Relaxed point defects in NbNa3Sr2O6 (Fddd)

Each is one defect in a periodic cell, named by the atoms that it adds and removes. Nearby atoms may have rearranged, and its site needn't be the most stable one. Unless it was free, the lattice is the bulk crystal's, which may come from another functional.

One Nb vacancy (Na24Nb7O48Sr16, net moment 3 μB), relaxed in r2SCAN:
95
Lattice="0 -4.8835 -10.3378 6.7376 -9.7669 0 0 -19.5338 0" pbc="T T T"
Na 5.652 -30.506 -9.783
Sr 5.812 -25.629 -9.468
O 2.693 -23.418 -9.535
O 5.684 -13.277 -9.535
Sr 2.488 -11.042 -9.476
Na 2.493 -25.765 -9.443
Na 5.797 -20.791 -9.413
Na 2.463 -15.887 -9.426
Sr 5.818 -15.824 -9.419
Sr 2.401 -20.912 -9.323
O 5.67 -28.153 -9.246
O 6.122 -23.186 -9.215
O 2.66 -18.404 -9.17
O 5.54 -18.387 -9.186
O 2.214 -13.508 -9.201
O 2.811 -8.616 -9.217
Nb 4.228 -28.166 -7.774
Na 4.243 -23.143 -7.815
Nb 4.133 -18.358 -7.758
O 4.107 -16.364 -7.79
Nb 0.797 -13.463 -7.764
Na 4.117 -13.383 -7.781
O 0.807 -11.445 -7.78
O 4.25 -10.653 -7.799
Na 0.816 -8.563 -7.807
O 0.826 -6.245 -7.84
O 4.237 -26.162 -7.741
O 4.116 -20.391 -7.717
Na 0.807 -18.019 -7.74
O 0.798 -15.497 -7.742
O 1.374 -22.202 -6.712
O 5.68 -28.183 -6.338
O 6.079 -23.253 -6.329
O 2.695 -18.342 -6.274
O 5.563 -18.327 -6.317
O 2.198 -13.413 -6.316
O 2.792 -8.626 -6.35
Sr 2.495 -25.637 -6.179
O 2.481 -22.951 -6.214
Na 5.894 -15.937 -6.195
Sr 5.934 -30.687 -6.1
Na 5.854 -25.659 -6.083
Sr 5.886 -20.768 -6.079
Na 2.54 -11.038 -6.12
Sr 2.543 -15.842 -6.027
O 5.563 -13.621 -5.98
Na 2.689 -20.615 -5.742
Sr 0.738 -3.699 -4.36
Na 0.804 -18.348 -4.259
Sr 0.786 -13.463 -4.269
Na 0.818 -8.56 -4.272
Sr 4.203 -8.589 -4.32
Na 4.185 -23.193 -4.237
Sr 4.191 -18.278 -4.245
Na 4.134 -13.454 -4.174
O 3.932 -25.627 -4.089
O 4.457 -11.052 -4.093
O 1.064 -6.153 -4.098
O 0.574 -20.765 -4.012
O 4.412 -20.766 -4.048
O 1.026 -15.927 -3.99
O 0.566 -10.983 -4.037
O 3.885 -15.859 -3.912
O 2.469 -23.638 -2.652
Nb 2.485 -6.117 -2.658
O 5.866 -28.556 -2.597
Na 5.845 -25.729 -2.612
O 5.849 -22.777 -2.609
Na 2.474 -20.786 -2.569
Nb 5.866 -20.77 -2.597
O 5.87 -18.752 -2.594
O 2.456 -17.914 -2.577
Na 5.848 -15.825 -2.583
O 5.846 -13.059 -2.584
Na 2.483 -11.021 -2.613
Nb 5.854 -11.037 -2.594
O 2.494 -8.132 -2.637
Nb 2.431 -15.91 -2.522
O 2.424 -13.896 -2.532
O 3.928 -25.668 -1.201
O 4.423 -20.766 -1.188
O 0.551 -11.029 -1.155
O 4.388 -11.007 -1.191
O 1.058 -6.093 -1.2
O 0.981 -15.911 -1.06
O 0.528 -1.313 -1.146
Na 4.18 -18.351 -0.957
O 3.835 -15.937 -1.024
Na 4.155 -8.591 -1.006
Na 0.783 -3.693 -0.98
Sr 4.153 -23.206 -0.946
Sr 0.811 -18.407 -0.863
Na 0.77 -13.47 -0.864
Sr 4.128 -13.465 -0.866
Sr 0.815 -8.557 -0.924
